Relaxed surfaces of IrCu6O8 (P-1)

Miller indices refer to the conventional cell with roughly a = 6.3 Å, b = 5.9 Å, c = 6.5 Å, alpha = 55.3°, beta = 55.2°, gamma = 65.8°. A slab's termination, or an adsorbate's site, needn't be the most stable one. Unless it was free, the lattice is the bulk crystal's, which may come from another functional.

A (011) slab (24 Cu, 4 Ir and 32 O atoms, net moment 4 μB), relaxed in r2SCAN with the first 20 atoms held:
60
Lattice="6.3387 0 0 2.5131 11.2464 0 0 0 23.5177" pbc="T T F"
O 2.085 1.597 10.189
O 2.747 4.438 10.185
O 3.342 7.221 10.189
O 4.003 10.062 10.185
O 6.576 2.486 11.716
O 7.833 8.109 11.716
O 4.051 3.013 11.802
O 5.307 8.636 11.802
Cu 1.841 1.358 12.084
Cu 5.011 1.358 12.084
Cu 2.469 4.169 12.084
Cu 5.639 4.169 12.084
Cu 3.098 6.981 12.084
Cu 6.267 6.981 12.084
Cu 3.726 9.793 12.084
Cu 6.895 9.793 12.084
O 7.227 5.326 12.365
O 8.484 10.949 12.365
O 3.445 0.23 12.452
O 4.702 5.853 12.452
O 5.304 10.897 6.808
O 1.854 5.964 6.91
Cu 1.97 1.185 7.445
Cu 2.487 4.345 7.388
Cu 3.812 10.042 7.431
Cu 3.175 7.065 7.46
Cu 6.763 10.12 7.53
O 3.155 2.723 7.879
Cu 6.457 4.019 7.854
O 4.47 8.258 7.904
O 6.763 2.101 7.959
O 8.48 9.706 8.102
Cu 7.043 6.298 8.266
Cu 6.016 0.411 8.359
O 5.292 3.874 9.435
O 6.487 9.496 9.454
O 4.603 0.998 9.597
O 5.868 6.606 9.609
Ir 3.674 2.752 9.75
Cu 6.765 2.541 9.839
Cu 4.277 5.534 9.778
Ir 4.939 8.359 9.787
Cu 8.182 8.565 9.805
Cu 5.553 11.169 9.873
O 2.071 3.82 13.941
O 3.328 9.447 13.942
O 1.622 1.052 14.039
O 2.879 6.674 14.037
Cu 6.868 2.729 14.279
Cu 4.485 5.614 14.325
Cu 8.125 8.351 14.269
Cu 5.746 11.244 14.329
O 5.417 1.491 14.378
O 6.675 7.117 14.375
Ir 1.269 5.502 14.54
Ir 2.529 11.125 14.547
O 5.932 4.463 14.696
O 7.191 10.089 14.697
O 1.799 5.404 16.181
O 3.055 11.034 16.187

A (011) slab (24 Cu, 4 Ir and 32 O atoms, net moment 4 μB), relaxed in r2SCAN with the first 32 atoms held:
60
Lattice="6.3387 0 0 2.5131 11.2464 0 0 0 23.5177" pbc="T T F"
O 5.304 10.897 5.558
O 1.854 5.964 5.66
Cu 2.487 4.345 6.138
Cu 1.97 1.185 6.195
Cu 3.175 7.065 6.21
Cu 3.812 10.042 6.181
Cu 6.763 10.12 6.28
O 3.155 2.723 6.629
Cu 6.457 4.019 6.604
O 6.763 2.101 6.709
O 4.47 8.258 6.654
O 8.48 9.706 6.852
Cu 7.043 6.298 7.016
Cu 6.016 0.411 7.109
O 5.292 3.874 8.185
O 6.487 9.496 8.204
O 4.603 0.998 8.347
O 5.868 6.606 8.359
Ir 3.674 2.752 8.5
Cu 4.277 5.534 8.528
Ir 4.939 8.359 8.537
Cu 6.765 2.541 8.589
Cu 8.182 8.565 8.555
Cu 5.553 11.169 8.623
O 2.085 1.597 8.939
O 2.747 4.438 8.935
O 3.342 7.221 8.939
O 4.003 10.062 8.935
O 6.576 2.486 10.466
O 7.833 8.109 10.466
O 4.051 3.013 10.552
O 5.307 8.636 10.552
Cu 2.44 4.134 10.829
Cu 5.66 4.171 10.811
Cu 3.062 6.929 10.828
Cu 6.282 6.968 10.822
Cu 3.7 9.761 10.843
Cu 1.822 1.32 10.863
Cu 5.019 1.352 10.859
Cu 6.916 9.78 10.852
O 3.441 0.218 11.091
O 4.696 5.843 11.068
O 7.26 5.317 11.158
O 8.519 10.945 11.173
O 2.072 3.781 12.698
O 3.334 9.408 12.71
O 1.634 1.008 12.811
O 2.889 6.625 12.779
Cu 6.871 2.695 13.036
Cu 4.5 5.578 12.984
Cu 8.134 8.313 13.022
Cu 5.757 11.204 13.013
O 5.424 1.456 13.145
O 6.684 7.082 13.128
Ir 1.275 5.466 13.302
Ir 2.534 11.088 13.32
O 5.928 4.435 13.419
O 7.189 10.054 13.425
O 1.786 5.362 14.946
O 3.031 10.98 14.968

A (011) slab (24 Cu, 4 Ir and 32 O atoms, net moment 4 μB), relaxed in r2SCAN with the first 32 atoms held:
60
Lattice="6.3387 0 0 2.5131 11.2464 0 0 0 23.5177" pbc="T T F"
O 1.799 5.404 6.087
O 3.055 11.034 6.081
O 5.932 4.463 7.572
O 7.191 10.089 7.571
Ir 1.269 5.502 7.727
Ir 2.529 11.125 7.721
O 5.417 1.491 7.889
Cu 4.485 5.614 7.943
O 6.675 7.117 7.893
Cu 5.746 11.244 7.939
Cu 6.868 2.729 7.989
Cu 8.125 8.351 7.998
O 1.622 1.052 8.229
O 2.879 6.674 8.231
O 2.071 3.82 8.327
O 3.328 9.447 8.326
O 3.445 0.23 9.816
O 4.702 5.853 9.816
O 7.227 5.326 9.903
O 8.484 10.949 9.903
Cu 1.841 1.358 10.184
Cu 5.011 1.358 10.184
Cu 2.469 4.169 10.184
Cu 5.639 4.169 10.184
Cu 3.098 6.981 10.184
Cu 6.267 6.981 10.184
Cu 3.726 9.793 10.184
Cu 6.895 9.793 10.184
O 4.051 3.013 10.466
O 5.307 8.636 10.466
O 6.576 2.486 10.552
O 7.833 8.109 10.552
O 2.134 1.617 12.054
O 2.772 4.497 12.087
O 3.319 7.3 12.08
O 4.025 10.149 12.058
Cu 6.792 2.558 12.418
Cu 5.596 11.209 12.381
Ir 3.699 2.797 12.512
Cu 4.281 5.595 12.489
Ir 4.93 8.422 12.481
Cu 8.174 8.589 12.465
O 4.637 1.045 12.668
O 5.855 6.667 12.663
O 5.314 3.928 12.809
O 6.499 9.531 12.813
Cu 6.039 0.465 13.915
Cu 7.04 6.358 14
O 8.495 9.767 14.164
O 6.793 2.156 14.298
O 3.176 2.782 14.379
Cu 6.476 4.072 14.383
O 4.471 8.325 14.365
Cu 6.78 10.175 14.74
Cu 1.998 1.24 14.821
Cu 3.177 7.13 14.809
Cu 3.826 10.103 14.841
Cu 2.503 4.405 14.866
O 1.859 6.019 15.347
O 5.322 10.95 15.464

A (011) slab with H2O added as an adsorbate (24 Cu, 2 H, 4 Ir and 33 O atoms, net moment 4 μB), relaxed in r2SCAN with the first 32 atoms held:
63
Lattice="6.3387 0 0 2.5131 11.2464 0 0 0 23.5177" pbc="T T F"
O 5.304 10.897 5.558
O 1.854 5.964 5.66
Cu 2.487 4.345 6.138
Cu 1.97 1.185 6.195
Cu 3.175 7.065 6.21
Cu 3.812 10.042 6.181
Cu 6.763 10.12 6.28
O 3.155 2.723 6.629
Cu 6.457 4.019 6.604
O 6.763 2.101 6.709
O 4.47 8.258 6.654
O 8.48 9.706 6.852
Cu 7.043 6.298 7.016
Cu 6.016 0.411 7.109
O 5.292 3.874 8.185
O 6.487 9.496 8.204
O 4.603 0.998 8.347
O 5.868 6.606 8.359
Ir 3.674 2.752 8.5
Cu 4.277 5.534 8.528
Ir 4.939 8.359 8.537
Cu 6.765 2.541 8.589
Cu 8.182 8.565 8.555
Cu 5.553 11.169 8.623
O 2.085 1.597 8.939
O 2.747 4.438 8.935
O 3.342 7.221 8.939
O 4.003 10.062 8.935
O 6.576 2.486 10.466
O 7.833 8.109 10.466
O 4.051 3.013 10.552
O 5.307 8.636 10.552
Cu 2.441 4.137 10.832
Cu 5.664 4.172 10.804
Cu 3.066 6.927 10.824
Cu 6.286 6.97 10.822
Cu 3.715 9.766 10.841
Cu 1.825 1.328 10.866
Cu 5.01 1.351 10.87
Cu 6.905 9.781 10.878
O 4.703 5.843 11.06
O 3.432 0.216 11.192
O 7.262 5.32 11.163
O 8.528 10.945 11.167
O 2.066 3.789 12.702
O 3.373 9.421 12.709
O 1.572 1.07 12.794
O 2.908 6.613 12.776
Cu 6.837 2.717 13.033
Cu 4.51 5.574 12.977
Cu 8.182 8.305 13.006
Cu 3.25 0.064 13.108
O 5.39 1.459 13.111
O 6.711 7.095 13.125
Ir 1.288 5.472 13.309
Ir 2.516 11.094 13.277
O 5.935 4.453 13.444
O 7.228 9.994 13.359
O 3.054 0.05 15.049
O 1.796 5.383 14.958
O 2.968 10.979 14.968
H 4.611 11.154 15.256
H 6.063 10.527 15.356

A (011) slab with NH3 added as an adsorbate (24 Cu, 3 H, 4 Ir, 1 N and 32 O atoms, net moment 4.1 μB), relaxed in r2SCAN with the first 32 atoms held:
64
Lattice="6.3387 0 0 2.5131 11.2464 0 0 0 23.5177" pbc="T T F"
O 5.304 10.897 5.558
O 1.854 5.964 5.66
Cu 2.487 4.345 6.138
Cu 1.97 1.185 6.195
Cu 3.175 7.065 6.21
Cu 3.812 10.042 6.181
Cu 6.763 10.12 6.28
O 3.155 2.723 6.629
Cu 6.457 4.019 6.604
O 6.763 2.101 6.709
O 4.47 8.258 6.654
O 8.48 9.706 6.852
Cu 7.043 6.298 7.016
Cu 6.016 0.411 7.109
O 5.292 3.874 8.185
O 6.487 9.496 8.204
O 4.603 0.998 8.347
O 5.868 6.606 8.359
Ir 3.674 2.752 8.5
Cu 4.277 5.534 8.528
Ir 4.939 8.359 8.537
Cu 6.765 2.541 8.589
Cu 8.182 8.565 8.555
Cu 5.553 11.169 8.623
O 2.085 1.597 8.939
O 2.747 4.438 8.935
O 3.342 7.221 8.939
O 4.003 10.062 8.935
O 6.576 2.486 10.466
O 7.833 8.109 10.466
O 4.051 3.013 10.552
O 5.307 8.636 10.552
Cu 2.444 4.138 10.833
Cu 5.665 4.172 10.803
Cu 3.067 6.93 10.824
Cu 6.288 6.971 10.822
Cu 3.719 9.774 10.842
Cu 1.823 1.325 10.864
Cu 5.005 1.347 10.864
Cu 6.905 9.781 10.883
O 4.706 5.844 11.058
O 3.422 0.207 11.197
O 7.265 5.32 11.17
O 8.529 10.951 11.158
O 2.075 3.791 12.705
O 3.376 9.433 12.713
O 1.571 1.082 12.794
O 2.913 6.616 12.778
Cu 6.836 2.727 13.018
Cu 4.515 5.581 12.975
Cu 8.189 8.311 13.008
Cu 3.268 0.1 13.127
O 5.39 1.476 13.11
O 6.719 7.098 13.129
Ir 1.294 5.477 13.311
O 7.233 9.992 13.336
Ir 2.517 11.101 13.278
O 5.937 4.461 13.452
O 1.809 5.372 14.959
O 2.918 11.018 14.979
N 3.209 0.297 15.071
H 3.486 1.239 15.325
H 2.266 0.119 15.419
H 6.379 10.891 15.485
